Relaxed point defects in La10Bi8O27 (P1)

Each is one defect in a periodic cell, named by the atoms that it adds and removes. Nearby atoms may have rearranged, and its site needn't be the most stable one. Unless it was free, the lattice is the bulk crystal's, which may come from another functional.

Sn in place of one La atom (Bi16La19O54Sn, charge +1), relaxed in HSE06:
90
Lattice="-6.1621 10.194 0.0007 -6.1591 3.0633 9.7539 10.2823 10.1937 -0.0008" pbc="T T T"
La 2.064 10.193 0
O -2.125 8.02 0.523
O 6.209 8.019 0.523
O 2.055 7.882 0.743
O -4.3 11.141 0.688
O 8.384 11.134 0.699
O 4.122 18.357 0.686
O 0.04 4.115 0.829
O -0.059 11.342 0.791
O 4.143 11.345 0.751
O -2.177 14.301 0.813
O 6.134 14.314 0.826
O 2.113 14.37 0.796
O -4.038 6.608 2.346
O -6.186 10.377 2.284
O -0.236 6.592 2.378
O 4.342 6.555 2.357
O 2.02 10.417 2.441
O -2.109 10.454 2.379
O 6.222 10.453 2.378
O 1.976 16.819 2.367
Bi 0.019 4.618 2.813
Bi -4.172 11.111 2.849
Bi 8.259 11.104 2.838
Bi -2.111 14.783 2.792
Bi 2.081 14.82 2.781
Bi 6.141 14.811 2.798
La -2.11 8.095 2.944
Bi -0.039 11.117 2.901
Bi 4.125 11.117 2.93
La 0.034 18.283 2.93
La 2.053 7.925 3.014
La 4.108 18.146 3.008
O 2.037 5.021 3.178
O 4.109 14.991 3.233
O 4.107 9.115 3.637
O -4.184 9.187 3.734
O -0.027 9.173 3.787
O 2.112 19.414 3.83
O -6.15 7.395 5.424
O -2.145 7.473 5.403
O -0.001 17.671 5.419
O 2.105 7.486 5.482
O 4.114 11.214 5.789
O -4.116 11.329 6.108
La -2.033 19.076 6.227
Bi -2.119 5.516 6.273
La -0.004 8.597 6.294
La -4.138 8.859 6.258
Bi 4.133 15.62 6.287
Bi -4.074 15.704 6.279
Bi -0.023 15.7 6.286
La 2.059 18.769 6.311
Bi -6.188 12.012 6.53
Bi -2.044 11.994 6.519
Bi 2.138 12.098 6.509
Bi -0.078 22.275 6.5
O -6.185 16.371 6.774
O -2.037 16.364 6.827
O -4.188 6.171 6.872
O -6.398 9.971 6.922
O -1.844 9.958 6.927
O 1.833 10.068 6.946
O 2.125 16.352 6.864
O 0.225 20.249 6.959
O -8.301 12.583 7.129
O 0.076 12.602 7.125
O -8.24 15.542 8.394
O -4.12 15.456 8.414
O 0.029 15.546 8.405
O -6.179 4.926 8.52
O -10.778 12.36 8.542
O 2.573 12.355 8.55
O -4.153 8.637 8.609
O -5.949 12.247 8.588
O -2.28 12.227 8.579
O -2.043 18.902 8.618
O -8.212 8.514 8.727
O 0.011 8.55 8.711
La -4.165 6.34 9.262
La -6.164 16.515 9.258
La 2.099 16.467 9.283
La -2.052 16.58 9.268
La -8.256 13.236 9.428
La -0.029 13.245 9.44
La -4.115 20.105 9.427
La 0.013 20.091 9.444
La -6.189 9.866 9.465
La -2.054 9.854 9.47
Sn -2.041 23.415 9.728

Sn in place of one La atom (Bi16La19O54Sn, atomic moments summing to 0.6 μB), relaxed in HSE06:
90
Lattice="-6.1621 10.194 0.0007 -6.1591 3.0633 9.7539 10.2823 10.1937 -0.0008" pbc="T T T"
La 2.056 10.188 0.014
O -2.113 8.006 0.512
O 6.208 8.03 0.503
O 0.031 4.165 0.743
O 2.067 7.875 0.734
O -4.29 11.132 0.696
O 8.392 11.131 0.714
O 4.1 18.35 0.684
O -0.07 11.337 0.8
O 4.141 11.335 0.754
O -2.218 14.29 0.835
O 6.135 14.334 0.776
O 2.13 14.371 0.803
O -4.024 6.611 2.316
O -0.189 6.611 2.342
O 4.373 6.56 2.33
O -6.174 10.355 2.29
O 1.939 16.838 2.336
O -2.105 10.399 2.368
O 2.007 10.406 2.45
O 6.228 10.453 2.389
Bi -0.111 4.589 2.768
Bi -2.167 14.803 2.821
Bi 2.122 14.843 2.796
Bi 6.257 14.788 2.774
La -2.101 8.035 2.935
Bi -4.164 11.084 2.863
Bi -0.049 11.085 2.913
Bi 4.115 11.098 2.942
Bi 8.278 11.092 2.853
La 0.036 18.28 2.924
La 2.029 7.841 3.009
La 4.129 18.072 3.003
O 2.028 5.145 3.204
O 4.118 15.165 3.214
O 4.098 9.096 3.639
O -4.179 9.152 3.736
O -0.029 9.142 3.803
O 2.124 19.397 3.837
O -6.145 7.401 5.447
O -2.149 7.466 5.422
O 0.002 17.668 5.42
O 2.102 7.488 5.511
O 4.109 11.213 5.769
O -4.117 11.32 6.073
La -2.033 19.072 6.221
Bi -2.123 5.504 6.278
La -0.011 8.586 6.299
La -4.138 8.855 6.251
Bi 4.132 15.616 6.286
Bi -4.079 15.7 6.28
Bi -0.015 15.695 6.292
La 2.062 18.769 6.305
Bi -6.188 12.015 6.531
Bi -2.051 12 6.519
Bi 2.131 12.095 6.511
Bi -0.079 22.274 6.508
O -2.033 16.347 6.825
O -6.192 16.361 6.783
O -4.192 6.163 6.885
O -6.399 9.974 6.923
O -1.841 9.966 6.92
O 2.133 16.358 6.879
O 0.221 20.247 6.949
O 1.825 10.069 6.951
O -8.301 12.58 7.129
O 0.07 12.622 7.116
O -8.239 15.529 8.403
O -4.13 15.451 8.423
O 0.034 15.54 8.408
O -6.178 4.902 8.531
O 2.569 12.357 8.548
O -4.137 8.639 8.6
O -5.939 12.239 8.586
O -2.29 12.233 8.575
O -10.776 12.347 8.552
O -2.045 18.901 8.605
O -8.237 8.526 8.713
O 0 8.542 8.719
La -4.169 6.337 9.278
La -6.171 16.513 9.275
La 2.097 16.491 9.314
La -2.052 16.583 9.277
La -8.26 13.228 9.442
La -0.024 13.254 9.444
La -4.109 20.103 9.442
La -6.179 9.845 9.478
La -2.058 9.848 9.482
La 0.031 20.056 9.452
Sn -2.04 23.412 9.733

Sn in place of one La atom (Bi16La19O54Sn, charge -1), loosely relaxed in HSE06:
90
Lattice="-6.1621 10.194 0.0007 -6.1591 3.0633 9.7539 10.2823 10.1937 -0.0008" pbc="T T T"
O -2 7.976 0.552
O 6.106 7.998 0.555
O 2.053 7.849 0.726
O 4.108 18.156 0.675
O 0.07 4.223 0.834
O 4.146 11.338 0.791
O -3.915 11.404 0.78
O -0.044 11.355 0.816
O 7.999 11.421 0.847
O 2.091 14.331 0.813
O -2.086 14.43 0.757
O 6.068 14.404 0.759
O -3.951 6.59 2.377
O 4.26 6.571 2.434
O -6.194 10.415 2.363
O 2.024 10.375 2.411
O 1.896 16.786 2.376
O -0.137 6.584 2.489
O -2.02 10.434 2.517
O 6.142 10.433 2.553
Bi 0.044 4.583 2.825
Bi -2.062 14.766 2.763
Bi 2.08 14.802 2.797
Bi 6.136 14.792 2.752
Bi -4.126 11.146 2.868
Bi -0.002 11.116 2.933
Bi 4.101 11.127 2.944
Bi 8.22 11.129 2.905
La 2.055 7.915 3.016
La -2.046 8.081 2.959
La 4.117 18.192 2.972
La -0.017 18.274 2.963
O -4.08 15.009 3.227
O 4.112 15.054 3.178
O 4.048 9.143 3.714
O -4.144 9.16 3.681
O 0.04 9.176 3.831
O 2.089 19.356 3.794
O 2.095 7.421 5.426
O -6.114 7.462 5.387
O -2.059 7.466 5.365
O -0.08 17.658 5.367
O -4.11 11.252 6.1
O 4.11 11.251 6.062
Bi -2.054 5.465 6.231
La -4.081 8.842 6.222
Bi -0.068 15.662 6.232
Bi 4.172 15.729 6.231
La -2.059 19.035 6.236
La 0.001 8.549 6.266
Bi -4.065 15.662 6.278
La 2.042 18.724 6.265
Bi -6.168 11.992 6.504
Bi -2.062 12.008 6.496
Bi 2.062 12.031 6.545
Bi -0.005 22.203 6.536
O -4.036 6.144 6.73
O 1.991 16.301 6.673
O -6.124 16.353 6.791
O -2.084 16.389 6.834
O -6.434 9.963 6.917
O -1.787 9.981 6.905
O 1.786 9.987 6.872
O 0.263 20.159 6.873
O -0.007 12.713 7.047
O -8.222 12.716 7.054
O -6.167 5.83 8.269
O -4.115 15.395 8.426
O -8.182 15.525 8.356
O -0.013 15.526 8.354
O -4.08 8.665 8.559
O -10.45 12.121 8.623
O 2.215 12.138 8.628
O -5.912 12.229 8.564
O -2.305 12.232 8.556
O -2.086 18.852 8.59
O -8.259 8.524 8.706
O 0.027 8.535 8.708
La -4.106 6.356 9.233
La 2.075 16.462 9.246
La -6.153 16.496 9.257
La -2.066 16.564 9.251
La -6.166 9.83 9.447
La -8.233 13.217 9.437
La -0.023 13.228 9.439
La -4.17 20.036 9.444
La -2.051 9.843 9.46
La 0.065 20.001 9.45
Sn -2.037 23.195 9.627
La -4.099 13.232 9.75

Zr in place of one Bi atom (Bi15La20O54Zr, charge +1), loosely relaxed in r2SCAN:
90
Lattice="-6.1621 10.194 0.0007 -6.1591 3.0633 9.7539 10.2823 10.1937 -0.0008" pbc="T T T"
La -2.061 10.237 0.012
O 6.1 8.011 0.535
O -0.02 4.275 0.732
O 1.989 7.929 0.685
O -2.009 7.973 0.671
O 8.213 11.321 0.742
O -2.047 14.454 0.701
O 4.193 18.075 0.711
O 4.11 11.316 0.773
O -4.087 11.424 0.839
O 2.063 14.291 0.846
O 6.103 14.355 0.826
O -0.035 11.441 0.887
O 1.841 16.795 2.346
O 4.136 6.619 2.423
O -6.173 10.386 2.429
O 2.033 10.419 2.431
O 6.147 10.456 2.417
O -3.869 6.508 2.49
O -0.047 6.578 2.55
O -2.032 10.466 2.513
Bi -2.05 14.781 2.73
Bi 0.009 4.542 2.772
Bi 2.06 14.812 2.83
Bi 8.208 11.137 2.928
Bi 4.115 11.175 2.92
Bi 6.096 14.709 2.858
La -0.034 18.284 2.943
La 2.047 7.979 3.006
La -2.03 8.05 3.046
Bi -4.154 11.145 3.02
Bi 0.023 11.165 3.008
La 4.11 18.099 3.035
O -4.093 14.611 3.12
O 4.087 15.258 3.132
O -4.134 9.121 3.743
O 4.077 9.228 3.839
O 2.053 19.354 3.786
O 0.038 9.21 3.875
O -0.045 17.613 5.345
O 2.066 7.347 5.387
O -6.17 7.512 5.469
O -2.066 7.49 5.45
O -8.528 11.958 5.781
O -4.182 11.346 5.996
O 4.44 12.46 6.073
La -4.143 8.855 6.247
Bi -2.1 5.513 6.267
La 0.041 8.596 6.29
Bi -4.127 15.586 6.261
Bi -0.002 15.627 6.256
Bi 4.142 15.684 6.259
La -2.078 18.756 6.266
La 2.003 18.833 6.257
Bi -6.22 12.027 6.452
Bi -2.061 12.05 6.46
Bi 2.112 12.076 6.474
Zr 0.015 21.994 6.719
O -4.107 6.229 6.821
O 2.058 9.985 6.775
O -2.081 16.312 6.798
O -6.168 16.354 6.792
O 2.044 16.372 6.78
O -1.822 10.012 6.879
O -6.404 10.001 6.961
O 0.047 12.693 6.991
O -0.101 20.049 6.995
O -6.155 5.241 8.421
O -8.225 15.407 8.399
O -4.134 15.391 8.41
O -0.008 15.515 8.389
O -2.317 12.285 8.52
O -4.105 8.685 8.6
O 2.319 12.208 8.557
O -10.173 12.251 8.642
O -6.188 12.368 8.55
O -8.289 8.588 8.686
O 0.093 8.588 8.667
O -2.135 18.764 8.651
La -4.12 6.403 9.274
La -6.155 16.536 9.261
La -2.082 16.513 9.293
La 2.062 16.512 9.253
La -2.071 9.882 9.446
La 0.013 13.234 9.441
La -6.219 9.874 9.48
La -4.08 20.036 9.454
La 0.028 19.952 9.6
La -12.273 13.257 9.726
La -4.156 13.259 9.722

Zr in place of one Bi atom (Bi15La20O54Zr, charge -1), loosely relaxed in r2SCAN:
90
Lattice="-6.1621 10.194 0.0007 -6.1591 3.0633 9.7539 10.2823 10.1937 -0.0008" pbc="T T T"
La -6.151 10.197 0.026
O -2.008 7.964 0.533
O 6.088 7.982 0.548
O -0.014 4.266 0.611
O -2.069 14.486 0.585
O 2.039 7.873 0.701
O 6.08 14.355 0.743
O 4.119 18.062 0.735
O -4.073 11.382 0.784
O -0.071 11.365 0.784
O 4.145 11.372 0.755
O 8.181 11.382 0.831
O 2.104 14.309 0.778
O -3.885 6.52 2.385
O -2.045 10.382 2.421
O 6.157 10.405 2.428
O 2.026 10.463 2.423
O 1.825 16.732 2.387
O 4.058 6.514 2.541
O -6.188 10.384 2.467
O 0.033 6.513 2.553
Bi 0.451 4.455 2.718
Bi -2.543 14.658 2.721
Bi 2.073 14.739 2.784
Bi 6.13 14.723 2.758
La -1.996 7.991 2.943
Bi 8.193 11.081 2.948
Bi -0.049 11.156 2.91
Bi 4.124 11.172 2.923
La -0.076 18.198 2.95
La 2.043 7.986 3.012
Bi -4.089 11.096 2.969
La 4.112 18.045 3.009
O 4.105 15.19 3.122
O -4.122 9.067 3.655
O 4.075 9.186 3.694
O 0.005 9.209 3.814
O 2.053 19.292 3.773
O -4.048 14.772 4.788
O -6.129 7.413 5.44
O -2.092 7.481 5.378
O -0.063 17.679 5.382
O 2.098 7.615 5.457
O -4.121 11.21 5.908
O 4.108 11.324 5.939
Bi -2.036 5.473 6.207
La -4.106 8.824 6.182
Bi 4.146 15.617 6.235
Bi -0.077 15.675 6.225
La 2.032 18.742 6.246
La -2.053 19.113 6.209
La -0.019 8.641 6.267
Zr -4.082 15.968 6.303
Bi -6.155 12.023 6.45
Bi -2.099 12.038 6.47
Bi 2.063 12.119 6.516
Bi -0.001 22.269 6.486
O 2.048 16.307 6.736
O -6.105 16.407 6.737
O -4.095 6.106 6.758
O -2.101 16.406 6.778
O -6.432 9.977 6.883
O -1.847 9.992 6.93
O 1.807 10.08 6.896
O 0.244 20.219 6.86
O -8.222 12.701 7.028
O -0.016 12.691 7.027
O -4.111 15.348 8.317
O -8.183 15.487 8.333
O -6.171 5.169 8.38
O -0.021 15.506 8.355
O -4.13 8.659 8.53
O -5.914 12.249 8.525
O -2.317 12.267 8.54
O -10.516 12.23 8.574
O 2.282 12.28 8.607
O -2.072 18.875 8.568
O -8.305 8.537 8.657
O 0.094 8.567 8.676
La -4.102 6.38 9.216
La -6.182 16.535 9.245
La -2.076 16.548 9.208
La 2.086 16.517 9.252
La -6.158 9.803 9.435
La -8.224 13.219 9.42
La -0.045 13.229 9.436
La 0.024 20.022 9.442
La -4.128 20.062 9.435
La -2.087 9.799 9.478
La -4.114 13.275 9.707

Zr in place of one Bi atom (Bi15La20O54Zr, atomic moments summing to 0.6 μB), loosely relaxed in r2SCAN:
90
Lattice="-6.1621 10.194 0.0007 -6.1591 3.0633 9.7539 10.2823 10.1937 -0.0008" pbc="T T T"
La -6.103 10.218 0.015
O 6.14 8.052 0.515
O -2.111 7.983 0.629
O 0.034 4.223 0.727
O 2.017 7.903 0.698
O 6.105 14.414 0.748
O 4.226 18.095 0.713
O 4.114 11.315 0.77
O 8.21 11.321 0.769
O -2.109 14.397 0.757
O -4.072 11.424 0.855
O -0.05 11.425 0.888
O 2.077 14.262 0.871
O 4.293 6.612 2.343
O 1.848 16.795 2.309
O -0.152 6.58 2.438
O 2.001 10.361 2.426
O -3.937 6.53 2.497
O -6.14 10.406 2.461
O -2.033 10.412 2.495
O 6.148 10.473 2.461
Bi -0.085 4.532 2.776
Bi 6.222 14.673 2.813
Bi -2.111 14.809 2.784
Bi 2.106 14.821 2.854
La -0.009 18.287 2.941
La 2.037 7.833 3.014
La -2.059 8.001 3.031
Bi -4.132 11.144 3.038
Bi 0.022 11.106 3.015
Bi 4.089 11.147 2.965
Bi 8.222 11.13 2.975
La 4.134 18.042 3.036
O 2.056 5.053 3.181
O 4.106 15.308 3.177
O -4.133 9.133 3.775
O 4.052 9.153 3.77
O 2.092 19.323 3.759
O 0.025 9.14 3.866
O -0.041 17.687 5.371
O 2.063 7.413 5.463
O -6.153 7.511 5.493
O -2.074 7.472 5.455
O -8.502 11.493 5.744
O 4.439 11.66 5.737
O -4.2 11.397 5.959
Bi -0.004 15.706 6.25
Bi -2.099 5.507 6.273
La 0.016 8.6 6.291
La -4.125 8.858 6.265
Bi -4.109 15.626 6.26
Bi 4.132 15.708 6.258
La -2.098 18.903 6.25
La 2.042 18.901 6.27
Bi -6.221 11.987 6.471
Bi -2.056 12.066 6.478
Bi 2.093 12.106 6.493
Zr 0.012 21.842 6.653
O -4.108 6.231 6.82
O 1.953 10.04 6.765
O -6.178 16.356 6.799
O -2.071 16.372 6.793
O 2.056 16.401 6.78
O -1.855 10.019 6.858
O -6.309 9.963 7.002
O 0.048 12.609 7.02
O -0.04 19.961 7.178
O -6.16 5.224 8.416
O -8.214 15.411 8.406
O -4.14 15.4 8.417
O -0.001 15.519 8.381
O -2.324 12.28 8.532
O -10.237 12.414 8.476
O -4.076 8.679 8.613
O 2.385 12.229 8.554
O -6.186 12.34 8.57
O -2.232 18.784 8.63
O -8.201 8.587 8.717
O 0.051 8.586 8.699
La -4.117 6.395 9.271
La -6.157 16.529 9.293
La -2.095 16.531 9.288
La 2.078 16.529 9.275
La -6.207 9.838 9.516
La -2.053 9.876 9.472
La 0.004 13.277 9.485
La -4.098 20.056 9.468
La -8.24 13.301 9.748
La -4.15 13.254 9.748
La 0.036 19.925 9.65

Zr in place of one Bi atom (Bi15La20O54Zr, charge +1), loosely relaxed in HSE06:
90
Lattice="-6.1621 10.194 0.0007 -6.1591 3.0633 9.7539 10.2823 10.1937 -0.0008" pbc="T T T"
O 6.101 8.015 0.541
O -0.006 4.276 0.734
O 1.979 7.936 0.686
O -2.01 7.976 0.667
O 8.216 11.313 0.745
O -2.06 14.455 0.704
O 4.202 18.086 0.714
O 4.113 11.304 0.766
O -4.087 11.411 0.837
O 2.075 14.289 0.848
O 6.098 14.371 0.82
O -0.041 11.421 0.874
O 1.853 16.801 2.336
O 4.124 6.617 2.423
O -6.17 10.38 2.424
O 2.024 10.412 2.419
O 6.152 10.447 2.424
O -3.875 6.52 2.472
O -0.041 6.577 2.549
O -2.035 10.445 2.487
Bi -2.061 14.79 2.72
Bi 0.019 4.552 2.759
Bi 6.094 14.734 2.834
Bi 2.072 14.829 2.812
Bi 8.205 11.124 2.916
Bi 4.118 11.154 2.903
La -0.03 18.281 2.939
La -2.037 8.043 3.036
La 2.043 7.992 3.003
Bi -4.148 11.124 3.001
Bi 0.014 11.15 2.987
La 4.112 18.116 3.028
O -4.093 14.593 3.113
O 4.09 15.228 3.143
O -4.132 9.117 3.734
O 4.08 9.219 3.816
O 2.057 19.353 3.777
O 0.024 9.207 3.86
O 2.065 7.364 5.402
O -0.041 17.621 5.359
O -6.17 7.518 5.477
O -2.069 7.489 5.455
O -8.539 11.946 5.803
O -4.182 11.331 6.024
O 4.461 12.415 6.035
Bi -2.101 5.526 6.275
La 0.038 8.598 6.293
La -4.146 8.854 6.255
Bi -4.122 15.619 6.278
Bi -0.002 15.657 6.274
Bi 4.141 15.71 6.271
La -2.073 18.772 6.272
La 2.004 18.836 6.268
Bi -6.216 12.005 6.458
Bi -2.059 12.024 6.489
Bi 2.108 12.074 6.494
Zr 0.013 21.983 6.721
O -4.108 6.227 6.828
O 2.055 9.994 6.777
O -2.078 16.338 6.808
O -6.17 16.369 6.802
O 2.044 16.393 6.794
O -1.826 9.996 6.9
O -6.405 9.993 6.97
O 0.049 12.653 7.024
O -0.094 20.045 7.005
O -6.163 5.257 8.421
O -8.226 15.43 8.396
O -4.134 15.412 8.413
O -0.001 15.526 8.394
O -2.324 12.268 8.533
O -6.187 12.361 8.54
O -4.108 8.68 8.596
O 2.34 12.204 8.562
O -10.186 12.26 8.634
O -2.144 18.768 8.647
O -8.286 8.586 8.687
O 0.098 8.581 8.664
La -4.124 6.407 9.267
La -6.157 16.538 9.262
La -2.077 16.525 9.292
La 2.065 16.52 9.253
La 0.013 13.228 9.445
La -4.076 20.043 9.448
La -6.222 9.878 9.476
La -2.073 9.882 9.454
La 0.031 19.965 9.59
La -12.27 13.256 9.737
La -8.229 13.294 9.745
La -4.158 13.255 9.721

Zr in place of one Bi atom (Bi15La20O54Zr, atomic moments summing to 0.6 μB), relaxed in HSE06:
90
Lattice="-6.1621 10.194 0.0007 -6.1591 3.0633 9.7539 10.2823 10.1937 -0.0008" pbc="T T T"
La -6.09 10.215 0.027
O 6.125 8.043 0.521
O -2.131 8.011 0.618
O 1.988 7.92 0.691
O -2.082 14.423 0.696
O 4.314 18.111 0.737
O 0.081 4.216 0.806
O 4.117 11.313 0.764
O 8.21 11.317 0.772
O 2.043 14.304 0.792
O 6.052 14.431 0.816
O -4.079 11.428 0.861
O -0.048 11.41 0.87
O 4.235 6.617 2.326
O 1.914 16.819 2.284
O -0.202 6.609 2.419
O 2.01 10.373 2.42
O 6.16 10.415 2.441
O -3.834 6.492 2.546
O -6.152 10.406 2.456
O -2.046 10.451 2.485
Bi -1.952 14.784 2.726
Bi 0.085 4.622 2.819
Bi 1.919 14.806 2.781
Bi 6.006 14.717 2.861
La -0.002 18.236 2.929
La 2.061 7.849 2.997
La -2.065 8.065 3.032
Bi -4.14 11.139 3.019
Bi 0.028 11.117 2.985
Bi 4.107 11.099 2.951
Bi 8.205 11.099 2.963
La 4.104 18.063 3.035
O 2.074 5.051 3.174
O 4.056 15.316 3.172
O 4.058 9.12 3.726
O -4.144 9.15 3.775
O 0.018 9.168 3.85
O 2.095 19.311 3.756
O -0.025 17.717 5.402
O 2.069 7.444 5.466
O -6.155 7.525 5.505
O -2.082 7.489 5.451
O -8.534 11.499 5.745
O 4.458 11.48 5.733
O -4.201 11.411 6.03
Bi -2.104 5.536 6.276
La 0.012 8.605 6.285
La -4.131 8.865 6.278
Bi -4.093 15.673 6.266
Bi -0.007 15.748 6.267
Bi 4.129 15.746 6.289
La 2.04 18.908 6.29
La -2.086 18.961 6.256
Bi -6.22 11.981 6.479
Bi -2.055 12.048 6.506
Bi 2.082 12.102 6.533
Zr 0.013 21.817 6.654
O -4.107 6.251 6.83
O 1.934 10.046 6.769
O -6.183 16.376 6.79
O -2.065 16.397 6.802
O 2.064 16.434 6.805
O -1.868 10.011 6.867
O -6.326 9.972 7.006
O 0.062 12.597 7.047
O 0.003 19.964 7.245
O -6.166 5.268 8.432
O -10.253 12.509 8.412
O -8.218 15.433 8.387
O -4.137 15.407 8.405
O 0.009 15.553 8.396
O -2.315 12.276 8.545
O -4.093 8.683 8.611
O 2.417 12.202 8.574
O -6.2 12.346 8.556
O -2.25 18.796 8.62
O 0.051 8.598 8.676
O -8.171 8.564 8.757
La -4.108 6.415 9.271
La 2.088 16.513 9.276
La -6.159 16.551 9.281
La -2.108 16.552 9.273
La -6.21 9.858 9.508
La -2.05 9.872 9.477
La -0.013 13.272 9.509
La -4.11 20.035 9.47
La -8.253 13.324 9.729
La -4.149 13.259 9.747
La 0.063 19.918 9.676

Zr in place of one Bi atom (Bi15La20O54Zr, charge -1), relaxed in HSE06:
90
Lattice="-6.1621 10.194 0.0007 -6.1591 3.0633 9.7539 10.2823 10.1937 -0.0008" pbc="T T T"
La -6.095 10.208 0.017
La 2.01 10.186 0.01
O 6.134 8.076 0.487
O -2.116 7.984 0.605
O 0.023 4.22 0.7
O 2.001 7.899 0.7
O 6.128 14.434 0.71
O 4.267 18.091 0.713
O 4.111 11.3 0.769
O 8.21 11.292 0.767
O -2.145 14.404 0.777
O -4.063 11.403 0.855
O -0.056 11.41 0.881
O 2.106 14.284 0.878
O 1.821 16.838 2.239
O 4.34 6.639 2.267
O -0.166 6.569 2.421
O -6.131 10.402 2.447
O 1.988 10.361 2.42
O -3.928 6.534 2.494
O -2.031 10.379 2.463
O 6.151 10.459 2.463
Bi -0.337 4.511 2.731
Bi -3.778 4.472 2.758
Bi -2.088 14.861 2.802
Bi 2.09 14.886 2.859
La -0.009 18.292 2.92
La 2.033 7.749 3.009
La -2.057 7.998 3.012
Bi -4.137 11.107 3.016
Bi 0.02 11.069 2.998
Bi 4.084 11.104 2.963
Bi 8.229 11.094 2.963
La 4.147 17.963 3.029
O -3.988 15.361 3.321
O 4.005 15.404 3.312
O 4.037 9.118 3.732
O -4.13 9.118 3.775
O 2.107 19.31 3.757
O 0.021 9.118 3.859
O -0.041 17.702 5.377
O 2.057 7.446 5.504
O -6.135 7.527 5.533
O -2.076 7.471 5.455
O -8.558 11.529 5.726
O 4.419 11.46 5.75
O -4.197 11.397 6.018
La -2.101 18.947 6.246
Bi -2.098 5.524 6.295
La 0.008 8.591 6.295
La -4.121 8.852 6.275
Bi -4.107 15.663 6.26
Bi -0.017 15.733 6.257
Bi 4.15 15.726 6.257
La 2.044 18.887 6.274
Bi -6.211 11.976 6.479
Bi -2.056 12.051 6.498
Bi 2.078 12.093 6.511
Zr -0.007 21.81 6.642
O -4.089 6.242 6.844
O 1.907 10.042 6.772
O -6.189 16.375 6.821
O -2.074 16.388 6.797
O 2.058 16.41 6.767
O -1.849 10.018 6.863
O -6.324 9.972 6.999
O 0.055 12.606 7.033
O -0.005 19.953 7.214
O -6.161 5.23 8.417
O -10.25 12.49 8.405
O -8.206 15.434 8.412
O -4.144 15.422 8.429
O -0.001 15.535 8.374
O 2.417 12.21 8.545
O -2.335 12.277 8.532
O -4.083 8.678 8.608
O -6.181 12.354 8.554
O -2.251 18.794 8.616
O -8.174 8.572 8.706
O 0.039 8.579 8.71
La -4.124 6.406 9.29
La -6.152 16.533 9.307
La 2.092 16.53 9.272
La -2.103 16.554 9.289
La -6.206 9.82 9.515
La -2.045 9.872 9.486
La -0.014 13.289 9.49
La -4.116 20.056 9.474
La -8.245 13.302 9.73
La 0.046 19.896 9.656

Cl in place of one O atom (Bi16ClLa20O53, charge +1), loosely relaxed in r2SCAN:
90
Lattice="-6.1621 10.194 0.0007 -6.1591 3.0633 9.7539 10.2823 10.1937 -0.0008" pbc="T T T"
La 2.055 10.193 0.002
La -6.16 10.211 0.115
O -2.068 8.029 0.543
O 6.141 7.997 0.544
O 8.042 11.294 0.632
O 0.032 4.278 0.704
O 2.04 7.843 0.725
O -2.119 14.392 0.747
O -4.027 11.342 0.781
O 4.153 11.31 0.774
O -0.034 11.396 0.823
O 2.082 14.395 0.812
O 4.123 18.118 0.836
O 6.2 14.012 1.001
O -3.852 6.429 2.384
O 4.294 6.546 2.429
O -0.187 6.605 2.428
O 2.021 10.375 2.441
O -6.287 11.475 2.373
O -2.007 10.434 2.477
O 1.877 16.769 2.518
O 6.206 10.464 2.566
Bi 8.016 11.696 2.647
Bi -0.005 4.569 2.741
Bi -2.102 14.729 2.769
Bi 2.039 14.739 2.826
Bi 6.162 14.657 2.934
La -0.067 18.241 2.922
La 2.032 7.882 3.03
La -2.058 8.094 2.953
Bi -0.006 11.129 2.961
Bi 4.088 11.124 2.953
Bi -4.105 11.232 2.954
La 4.292 17.656 3.021
O -4.132 15.107 3.138
O 4.104 15.092 3.156
O -4.35 9.178 3.469
O 4.074 9.122 3.686
O 0.026 9.161 3.849
Cl 2.463 19.692 3.89
O 2.101 7.435 5.444
O -2.146 7.46 5.366
O 0.005 17.681 5.374
O -6.159 7.368 5.475
O -4.138 11.205 5.894
O 4.122 11.233 5.892
Bi -2.089 5.465 6.235
La -4.149 8.83 6.217
Bi -0.059 15.677 6.229
La -2.041 19.036 6.237
La -0.008 8.565 6.268
Bi 4.136 15.587 6.313
Bi -4.068 15.659 6.271
Bi -2.093 11.985 6.439
Bi -6.199 11.981 6.499
Bi 2.091 12.024 6.498
La 2.032 18.695 6.482
Bi -0.019 22.244 6.496
O -4.133 6.111 6.805
O -6.157 16.341 6.762
O 2.053 16.284 6.822
O -2.052 16.396 6.812
O -1.847 9.954 6.886
O 1.841 9.974 6.912
O 0.246 20.201 6.923
O -6.417 9.938 6.991
O -0.011 12.628 7.001
O -8.246 12.653 7.061
O -4.09 15.443 8.427
O -8.209 15.529 8.369
O -0.026 15.526 8.359
O -6.172 5.165 8.458
O -4.099 8.652 8.546
O -2.347 12.222 8.51
O 2.353 12.225 8.571
O -10.581 12.264 8.571
O -5.911 12.259 8.563
O -2.012 18.865 8.642
O 0.023 8.56 8.709
O -8.343 8.535 8.791
La -4.123 6.357 9.245
La -0.084 13.198 9.34
La -6.156 16.514 9.257
La 2.057 16.48 9.255
La -2.046 16.558 9.285
La -2.071 9.821 9.431
La -4.143 20.06 9.437
La 0.03 20.134 9.436
La -6.149 9.868 9.51
La -8.217 13.263 9.462
